Relaxed point defects in Zr5CuPd4Sn5 (Imm2)

Each is one defect in a periodic cell, named by the atoms that it adds and removes. Nearby atoms may have rearranged, and its site needn't be the most stable one. Unless it was free, the lattice is the bulk crystal's, which may come from another functional.

One Zr vacancy (Cu6Pd24Sn30Zr29), relaxed in r2SCAN:
89
Lattice="-8.946 0 0 -2.2365 11.184 -9.505 -2.2365 -11.184 -9.505" pbc="T T T"
Zr -8.946 0 -19.001
Cu -11.163 0 -17.454
Cu -6.73 0 -17.454
Sn -4.473 0 -16.002
Zr -11.188 -2.192 -15.89
Zr -6.704 -2.191 -15.89
Sn -8.947 0 -15.892
Zr -11.188 2.192 -15.89
Zr -6.704 2.191 -15.89
Pd -8.946 -2.23 -14.276
Pd -4.473 -2.214 -14.292
Pd -8.946 2.23 -14.276
Pd -4.473 2.214 -14.292
Zr -8.946 -4.473 -12.676
Zr -4.473 -4.469 -12.678
Sn -11.186 -2.239 -12.692
Sn -6.706 -2.238 -12.692
Zr -8.946 0 -12.682
Zr -4.473 0 -12.694
Sn -11.186 2.239 -12.692
Sn -6.706 2.238 -12.692
Zr -8.946 4.473 -12.676
Zr -4.473 4.469 -12.678
Sn -11.183 -6.751 -12.646
Sn -6.709 -6.771 -12.637
Sn -11.183 6.751 -12.646
Sn -6.709 6.771 -12.637
Cu -11.182 -8.962 -11.075
Cu -6.71 -8.969 -11.058
Pd -11.183 -4.485 -11.093
Pd -6.709 -4.491 -11.095
Pd -11.181 0 -11.095
Pd -6.711 0 -11.095
Pd -11.183 4.485 -11.093
Pd -6.709 4.491 -11.095
Cu -11.182 8.962 -11.075
Cu -6.71 8.969 -11.058
Sn -8.997 -9.044 -9.526
Sn -4.422 -9.044 -9.526
Zr -11.182 -6.76 -9.52
Zr -6.71 -6.745 -9.512
Sn -8.947 -4.489 -9.502
Sn -4.472 -4.489 -9.502
Zr -6.71 -2.244 -9.507
Zr -2.236 -2.242 -9.507
Sn -8.946 0 -9.496
Sn -4.474 0 -9.503
Zr -6.71 2.244 -9.507
Zr -2.236 2.242 -9.507
Sn -8.947 4.489 -9.502
Sn -4.472 4.489 -9.502
Zr -6.71 6.745 -9.512
Zr -11.182 6.76 -9.52
Sn -8.997 9.044 -9.526
Sn -4.422 9.044 -9.526
Pd -8.945 -6.741 -7.94
Pd -4.474 -6.741 -7.94
Pd -8.946 -2.242 -7.91
Pd -4.473 -2.24 -7.912
Pd -8.946 2.242 -7.91
Pd -4.473 2.24 -7.912
Pd -8.945 6.741 -7.94
Pd -4.474 6.741 -7.94
Sn -6.709 -6.717 -6.341
Sn -2.237 -6.713 -6.34
Zr -8.946 -4.485 -6.333
Zr -4.474 -4.485 -6.334
Sn -6.71 -2.231 -6.316
Sn -2.236 -2.231 -6.316
Zr -8.946 0 -6.306
Zr -4.473 0 -6.315
Sn -6.71 2.231 -6.316
Sn -2.236 2.231 -6.316
Zr -8.946 4.485 -6.333
Zr -4.474 4.485 -6.334
Sn -6.709 6.717 -6.341
Sn -2.237 6.713 -6.34
Pd -6.707 -4.464 -4.732
Pd -2.239 -4.463 -4.731
Pd -6.716 0 -4.706
Pd -2.23 0 -4.705
Pd -6.707 4.464 -4.732
Pd -2.239 4.463 -4.731
Zr -6.734 -2.215 -3.101
Zr -2.212 -2.215 -3.1
Sn -4.473 0 -3.105
Zr -6.734 2.215 -3.101
Zr -2.212 2.215 -3.1
Sn -8.946 0 -3.024
